Relaxed point defects in CaCrO4 (I41/amd)

Each is one defect in a periodic cell, named by the atoms that it adds and removes. Nearby atoms may have rearranged, and its site needn't be the most stable one. Unless it was free, the lattice is the bulk crystal's, which may come from another functional.

One interstitial Cu atom (Ca8Cr8CuO32, net moment 1 μB), relaxed in r2SCAN with the lattice free:
49
Lattice="-7.2517 -0.044 -6.2591 0.0441 7.2518 -6.259 7.2719 0.0239 -6.2829" pbc="T T T"
O -1.246 5.415 -15.89
O 1.352 5.407 -15.893
Cr 0.056 5.402 -14.891
O -3.553 6.787 -14.385
O 3.676 6.77 -14.339
O 0.053 4.102 -13.896
O 0.06 6.701 -13.888
Ca 0.011 1.794 -13.343
Cr -3.49 5.521 -13.331
Cr 3.681 5.464 -13.343
O -4.87 5.423 -12.285
O -2.224 5.458 -12.278
O 2.383 5.461 -12.343
O 4.987 5.459 -12.347
Ca 0.056 5.429 -11.755
O 0.022 0.521 -11.2
O 0.026 3.117 -11.186
O -3.57 3.094 -10.753
O 3.624 3.135 -10.793
Cr 0.022 1.817 -10.192
Ca -3.586 5.43 -10.205
Ca 3.671 5.469 -10.199
O 1.335 5.485 -9.65
O -1.266 5.419 -9.595
O -1.288 1.806 -9.2
O 1.319 1.811 -9.185
Ca 3.702 1.82 -8.7
Ca -3.626 1.815 -8.649
Cr 0.049 5.454 -8.626
O -3.594 4.142 -8.06
O 3.664 4.185 -8.118
O 0.142 4.099 -7.623
O 0.031 6.738 -7.603
Ca -0.098 1.705 -7.072
Cu 1.982 3.785 -7.072
O -4.953 1.812 -6.508
O -2.354 1.819 -6.516
O 4.935 1.835 -6.542
O 2.296 1.945 -6.522
Cr -3.653 1.815 -5.512
Cr 3.651 1.852 -5.518
Ca 0.017 5.505 -5.445
O 0.008 3.122 -4.959
O 0.003 0.515 -4.944
O -3.64 0.513 -4.514
O 3.616 0.537 -4.549
Cr 0.014 1.825 -3.952
O 1.314 1.829 -2.958
O -1.282 1.825 -2.945
